Relaxed structures from a DFT study of CH2CHCC adsorbed on Al/Rh-terminated RhAl(110)

They can include metastable forms and reference structures, such as a clean host or a free molecule. Learned potentials proposed many of the starting structures, and made any amorphous part.

A slab (Al32C4H3Rh32), relaxed in rev-vdW-DF2 with the first 32 atoms held:
71
Lattice="10.3569 0 0 -3.4523 9.7646 0 0 0 25" pbc="T T F"
Rh 0.863 1.221 6
Al 3.452 1.221 6
Rh 6.042 1.221 6
Al 8.631 1.221 6
Al 0 3.662 6
Rh 2.589 3.662 6
Al 5.178 3.662 6
Rh 7.768 3.662 6
Rh -0.863 6.103 6
Al 1.726 6.103 6
Rh 4.315 6.103 6
Al 6.905 6.103 6
Al -1.726 8.544 6
Rh 0.863 8.544 6
Al 3.452 8.544 6
Rh 6.042 8.544 6
Al 0 0 8.114
Rh 2.589 0 8.114
Al 5.178 0 8.114
Rh 7.768 0 8.114
Rh -0.863 2.441 8.114
Al 1.726 2.441 8.114
Rh 4.315 2.441 8.114
Al 6.905 2.441 8.114
Al -1.726 4.882 8.114
Rh 0.863 4.882 8.114
Al 3.452 4.882 8.114
Rh 6.042 4.882 8.114
Rh -2.589 7.324 8.114
Al 0 7.324 8.114
Rh 2.589 7.324 8.114
Al 5.179 7.324 8.114
Rh 0.909 1.198 10.222
Rh 6.041 1.228 10.189
Al 8.638 1.213 10.231
Al -0.007 3.671 10.227
Rh 2.61 3.652 10.226
Al 5.186 3.664 10.243
Rh 7.769 3.66 10.179
Rh -0.877 6.113 10.173
Al 1.728 6.094 10.231
Rh 4.32 6.085 10.193
Al 6.901 6.099 10.247
Al 3.466 8.534 10.233
Rh 6.053 8.537 10.184
Rh 0.831 8.559 10.211
Al 3.462 1.216 10.267
Al -1.73 8.538 10.271
Rh 9.494 2.43 12.23
Rh 0.812 4.923 12.228
Rh 6.05 4.86 12.241
Rh 2.602 7.298 12.227
Rh 4.348 9.745 12.243
Rh 4.446 2.314 12.317
Al 1.647 2.526 12.334
Rh 7.758 7.309 12.263
Al 6.965 2.417 12.435
Al 8.618 4.87 12.441
Al 0.006 7.313 12.396
Al 1.828 9.695 12.37
Rh -0.834 9.76 12.44
Al 6.891 9.757 12.41
Al 5.176 7.305 12.453
Al 3.439 4.919 12.563
C 3.188 3.411 13.844
C 3.132 2.139 14.091
C 2.492 0.921 14.488
C -0.284 9.441 14.581
H 0.798 9.434 14.739
H 1.491 1.02 14.928
H -0.814 8.622 15.07

A slab (Al32C4H3Rh32), relaxed in rev-vdW-DF2 with the first 32 atoms held:
71
Lattice="10.3569 0 0 -3.4523 9.7646 0 0 0 25" pbc="T T F"
Rh 0.863 1.221 6
Al 3.452 1.221 6
Rh 6.042 1.221 6
Al 8.631 1.221 6
Al 0 3.662 6
Rh 2.589 3.662 6
Al 5.178 3.662 6
Rh 7.768 3.662 6
Rh -0.863 6.103 6
Al 1.726 6.103 6
Rh 4.315 6.103 6
Al 6.905 6.103 6
Al -1.726 8.544 6
Rh 0.863 8.544 6
Al 3.452 8.544 6
Rh 6.042 8.544 6
Al 0 0 8.114
Rh 2.589 0 8.114
Al 5.178 0 8.114
Rh 7.768 0 8.114
Rh -0.863 2.441 8.114
Al 1.726 2.441 8.114
Rh 4.315 2.441 8.114
Al 6.905 2.441 8.114
Al -1.726 4.882 8.114
Rh 0.863 4.882 8.114
Al 3.452 4.882 8.114
Rh 6.042 4.882 8.114
Rh -2.589 7.324 8.114
Al 0 7.324 8.114
Rh 2.589 7.324 8.114
Al 5.179 7.324 8.114
Rh 0.868 1.203 10.193
Al 3.449 1.217 10.248
Rh 6.028 1.23 10.173
Al 8.633 1.212 10.231
Al 0.014 3.651 10.232
Rh 2.601 3.655 10.184
Rh 7.736 3.676 10.211
Rh -0.864 6.111 10.189
Al 1.734 6.095 10.231
Rh 4.362 6.079 10.222
Al -1.719 8.546 10.243
Rh 0.864 8.542 10.179
Rh 6.062 8.534 10.225
Al 3.445 8.553 10.227
Al 5.175 3.655 10.271
Al 6.915 6.098 10.267
Rh 7.717 0.04 12.228
Rh -0.849 2.415 12.227
Rh 0.895 4.862 12.243
Rh 2.589 7.312 12.23
Rh -0.855 9.742 12.242
Rh 4.306 2.426 12.263
Rh -2.46 7.197 12.317
Al 5.099 7.407 12.333
Al 6.91 2.43 12.397
Al -1.624 4.812 12.371
Al 3.44 4.874 12.41
Rh 6.072 4.877 12.441
Al 0.06 7.299 12.435
Al 1.713 9.752 12.441
Al 1.724 2.423 12.454
Al -0.013 0.036 12.562
C 6.635 8.292 13.842
C 6.582 7.019 14.09
C 5.945 5.8 14.488
C 6.628 4.559 14.58
H 7.711 4.557 14.739
H 4.943 5.895 14.926
H 6.102 3.736 15.07

A slab (Al32C4H3Rh32), relaxed in rev-vdW-DF2 with the first 32 atoms held:
71
Lattice="10.3569 0 0 -3.4523 9.7646 0 0 0 25" pbc="T T F"
Rh 0.863 1.221 6
Al 3.452 1.221 6
Rh 6.042 1.221 6
Al 8.631 1.221 6
Al 0 3.662 6
Rh 2.589 3.662 6
Al 5.178 3.662 6
Rh 7.768 3.662 6
Rh -0.863 6.103 6
Al 1.726 6.103 6
Rh 4.315 6.103 6
Al 6.905 6.103 6
Al -1.726 8.544 6
Rh 0.863 8.544 6
Al 3.452 8.544 6
Rh 6.042 8.544 6
Al 0 0 8.114
Rh 2.589 0 8.114
Al 5.178 0 8.114
Rh 7.768 0 8.114
Rh -0.863 2.441 8.114
Al 1.726 2.441 8.114
Rh 4.315 2.441 8.114
Al 6.905 2.441 8.114
Al -1.726 4.882 8.114
Rh 0.863 4.882 8.114
Al 3.452 4.882 8.114
Rh 6.042 4.882 8.114
Rh -2.589 7.324 8.114
Al 0 7.324 8.114
Rh 2.589 7.324 8.114
Al 5.179 7.324 8.114
Rh 0.856 1.229 10.185
Al 3.446 1.225 10.238
Rh 6.049 1.197 10.21
Rh 2.583 3.664 10.185
Al 5.179 3.657 10.235
Rh 7.777 3.653 10.183
Rh -0.855 6.1 10.183
Al 1.723 6.097 10.241
Rh 4.295 6.101 10.2
Al 6.908 6.101 10.24
Al -1.722 8.546 10.235
Rh 0.882 8.535 10.204
Rh 6.036 8.557 10.195
Al 8.636 1.224 10.258
Al 0.005 3.666 10.254
Al 3.462 8.545 10.257
Rh 4.324 2.45 12.237
Rh 6.065 4.856 12.241
Rh -2.558 7.315 12.243
Rh -0.875 9.761 12.235
Rh -0.854 2.445 12.264
Rh 0.889 4.907 12.258
Rh 2.696 7.34 12.343
Al 1.744 2.442 12.426
Al 6.9 2.421 12.399
Al -1.711 4.885 12.422
Al 0.017 7.34 12.42
Al 5.269 7.259 12.421
Rh 4.407 9.716 12.354
Al 5.082 0.049 12.472
Al 3.478 4.873 12.458
Al -3.422 9.752 12.455
C 2.938 8.677 13.795
C 3.495 9.675 14.404
H 8.639 1.987 14.967
C 7.089 0.673 15.599
C 7.959 1.687 15.771
H 6.425 0.383 16.421
H 8.014 2.226 16.716

A slab (Al32C4H3Rh32), relaxed in rev-vdW-DF2 with the first 32 atoms held:
71
Lattice="10.3569 0 0 -3.4523 9.7646 0 0 0 25" pbc="T T F"
Rh 0.863 1.221 6
Al 3.452 1.221 6
Rh 6.042 1.221 6
Al 8.631 1.221 6
Al 0 3.662 6
Rh 2.589 3.662 6
Al 5.178 3.662 6
Rh 7.768 3.662 6
Rh -0.863 6.103 6
Al 1.726 6.103 6
Rh 4.315 6.103 6
Al 6.905 6.103 6
Al -1.726 8.544 6
Rh 0.863 8.544 6
Al 3.452 8.544 6
Rh 6.042 8.544 6
Al 0 0 8.114
Rh 2.589 0 8.114
Al 5.178 0 8.114
Rh 7.768 0 8.114
Rh -0.863 2.441 8.114
Al 1.726 2.441 8.114
Rh 4.315 2.441 8.114
Al 6.905 2.441 8.114
Al -1.726 4.882 8.114
Rh 0.863 4.882 8.114
Al 3.452 4.882 8.114
Rh 6.042 4.882 8.114
Rh -2.589 7.324 8.114
Al 0 7.324 8.114
Rh 2.589 7.324 8.114
Al 5.179 7.324 8.114
Rh 0.877 1.208 10.179
Rh 6.032 1.232 10.181
Al 8.627 1.227 10.226
Rh 2.606 3.649 10.176
Al 0.011 3.653 10.243
Rh 7.757 3.685 10.228
Rh -0.88 6.098 10.224
Al 1.721 6.105 10.224
Rh 4.314 6.098 10.191
Al 6.903 6.108 10.241
Rh 6.042 8.549 10.191
Rh 0.848 8.55 10.181
Al 3.44 8.554 10.24
Al 3.452 1.219 10.251
Al 5.183 3.664 10.255
Al -1.729 8.536 10.257
Rh 7.75 0.033 12.238
Rh -0.841 2.39 12.232
Rh 0.928 4.879 12.23
Rh 2.557 7.329 12.236
Rh 4.328 2.452 12.261
Rh 6.022 5 12.333
Rh 7.659 7.313 12.312
Rh -0.871 9.747 12.262
Al 5.175 0 12.414
Al 1.728 2.438 12.414
Al 6.922 2.479 12.426
Al 3.46 4.893 12.422
Al -0.024 7.297 12.425
Al 5.074 7.406 12.427
Al 6.888 9.752 12.453
Al -1.519 4.752 12.577
C 7.6 5.658 13.74
C 6.461 6.19 14.148
H 3.837 6.113 15.06
C 5.852 6.767 15.32
C 4.554 6.676 15.66
H 6.542 7.334 15.954
H 4.181 7.152 16.566

A slab (Al32C4H3Rh32), relaxed in rev-vdW-DF2 with the first 32 atoms held:
71
Lattice="10.3569 0 0 -3.4523 9.7646 0 0 0 25" pbc="T T F"
Rh 0.863 1.221 6
Al 3.452 1.221 6
Rh 6.042 1.221 6
Al 8.631 1.221 6
Al 0 3.662 6
Rh 2.589 3.662 6
Al 5.178 3.662 6
Rh 7.768 3.662 6
Rh -0.863 6.103 6
Al 1.726 6.103 6
Rh 4.315 6.103 6
Al 6.905 6.103 6
Al -1.726 8.544 6
Rh 0.863 8.544 6
Al 3.452 8.544 6
Rh 6.042 8.544 6
Al 0 0 8.114
Rh 2.589 0 8.114
Al 5.178 0 8.114
Rh 7.768 0 8.114
Rh -0.863 2.441 8.114
Al 1.726 2.441 8.114
Rh 4.315 2.441 8.114
Al 6.905 2.441 8.114
Al -1.726 4.882 8.114
Rh 0.863 4.882 8.114
Al 3.452 4.882 8.114
Rh 6.042 4.882 8.114
Rh -2.589 7.324 8.114
Al 0 7.324 8.114
Rh 2.589 7.324 8.114
Al 5.179 7.324 8.114
Rh 0.87 1.218 10.187
Rh 6.017 1.236 10.249
Al 8.64 1.215 10.24
Rh 2.609 3.649 10.192
Al 0.001 3.669 10.238
Rh 7.764 3.653 10.185
Rh -0.864 6.104 10.178
Al 1.718 6.103 10.239
Rh 4.324 6.096 10.189
Al 6.915 6.105 10.247
Al -1.725 8.537 10.243
Rh 0.869 8.549 10.184
Al 3.462 8.539 10.243
Rh 6.032 8.55 10.193
Al 3.448 1.233 10.267
Al 5.171 3.657 10.268
Rh -0.854 2.443 12.236
Rh 0.852 4.886 12.243
Rh 2.594 7.317 12.24
Rh -0.843 9.754 12.248
Rh 6.073 4.864 12.25
Rh -2.571 7.317 12.254
Rh 4.435 9.686 12.307
Al 6.951 2.427 12.369
Al 1.678 2.452 12.415
Al 3.401 4.932 12.392
Al 5.223 7.281 12.45
Al 1.73 9.729 12.359
Rh 4.205 2.553 12.47
Al -1.708 4.897 12.456
Al -0.002 7.304 12.464
Al -3.397 9.741 12.456
C 6.814 0.638 13.825
C 5.826 1.281 14.285
C 4.588 1.92 14.569
C 4.445 3.329 14.583
H 5.335 3.958 14.675
H 3.787 1.291 14.972
H 3.536 3.747 15.02
